Relaxed structures: P63mc InN(11-20) on Fm-3m CrN(100)

1 cell of InN(11-20) on 2 of CrN(100), with [0001] along [01-1]; the film is strained by +0.7% and −2.6% in the plane and +1.2% along its normal. The learned potential PET-MAD placed the film on the substrate, for up to three pairs of terminations. DFT then relaxed up to 6 Å on each side of the interface, with the rest of the substrate held and the rest of the film rigid, and the same atoms of each slab alone.

The strained slab of P63mc InN(11-20) alone (26 In and 26 N atoms), relaxed in r2SCAN+rVV10:
52
Lattice="0 5.7655 0 -5.9706 0 0 0 0 34.56" pbc="T T F"
N -3.413 2.682 6.508
N -5.539 5.564 6.508
In -5.3 1.835 6.734
In -3.651 4.718 6.734
In -2.475 1.978 8.296
N -0.465 2.701 8.333
In -0.505 4.861 8.297
N -2.515 5.583 8.333
In -5.473 1.975 10.136
N -3.446 2.693 10.116
In -3.477 4.858 10.136
N -5.504 5.575 10.116
In -2.498 1.985 11.908
N -0.471 2.7 11.908
In -0.483 4.868 11.908
N -2.506 5.584 11.908
In -5.483 1.985 13.699
N -3.456 2.7 13.698
In -3.468 4.868 13.699
N -5.492 5.584 13.699
In -2.498 1.985 15.489
N -0.471 2.7 15.489
In -0.483 4.868 15.49
N -2.506 5.584 15.49
In -5.483 1.985 17.28
N -3.456 2.7 17.28
In -3.468 4.868 17.28
N -5.492 5.584 17.28
In -2.498 1.985 19.071
N -0.471 2.7 19.071
In -0.483 4.868 19.071
N -2.506 5.584 19.071
In -5.483 1.985 20.862
N -3.456 2.7 20.861
In -3.468 4.868 20.862
N -5.492 5.584 20.862
In -2.498 1.985 22.652
N -0.471 2.7 22.652
In -0.483 4.868 22.653
N -2.506 5.584 22.653
In -5.471 1.974 24.415
In -3.479 4.857 24.415
N -3.446 2.691 24.451
N -5.504 5.573 24.451
N -0.461 2.7 26.226
N -2.52 5.583 26.225
In -2.469 1.98 26.266
In -0.512 4.862 26.265
In -5.283 1.831 27.802
In -3.67 4.716 27.802
N -3.408 2.692 28.051
N -5.545 5.573 28.052
